Relaxed surfaces of Zr3MnNb2Ge3 (Pmmn)

Miller indices refer to the conventional cell with roughly a = 3.8 Å, b = 11.8 Å, c = 7.3 Å. A slab's termination, or an adsorbate's site, needn't be the most stable one. Unless it was free, the lattice is the bulk crystal's, which may come from another functional.

A (001) slab (12 Ge, 4 Mn, 8 Nb and 12 Zr atoms, net moment 2.6 μB), relaxed in r2SCAN:
36
Lattice="3.7502 0 0 0 11.7271 0 0 0 27.8328" pbc="T T F"
Zr 0.938 6.867 7.722
Zr 0.938 10.724 7.722
Zr 0.938 2.932 7.814
Ge 2.813 0.997 8.148
Ge 2.813 4.867 8.148
Ge 2.813 8.795 8.125
Nb 2.813 6.847 10.099
Nb 2.813 10.744 10.099
Nb 0.938 1.046 10.215
Nb 0.938 4.817 10.215
Mn 0.938 8.795 10.194
Mn 2.813 2.932 10.313
Ge 0.938 6.827 12.108
Ge 0.938 10.764 12.108
Ge 0.938 2.932 12.206
Zr 2.813 8.795 12.797
Zr 2.813 0.982 12.898
Zr 2.813 4.882 12.898
Zr 0.938 6.845 14.934
Zr 0.938 10.746 14.934
Zr 0.938 2.932 15.036
Ge 2.813 8.795 15.627
Ge 2.813 0.963 15.725
Ge 2.813 4.9 15.725
Mn 0.938 8.795 17.52
Mn 2.813 2.932 17.639
Nb 2.813 6.91 17.618
Nb 2.813 10.681 17.618
Nb 0.938 0.983 17.733
Nb 0.938 4.88 17.733
Ge 0.938 2.932 19.708
Ge 0.938 6.86 19.685
Ge 0.938 10.731 19.685
Zr 2.813 8.795 20.019
Zr 2.813 1.004 20.11
Zr 2.813 4.86 20.11
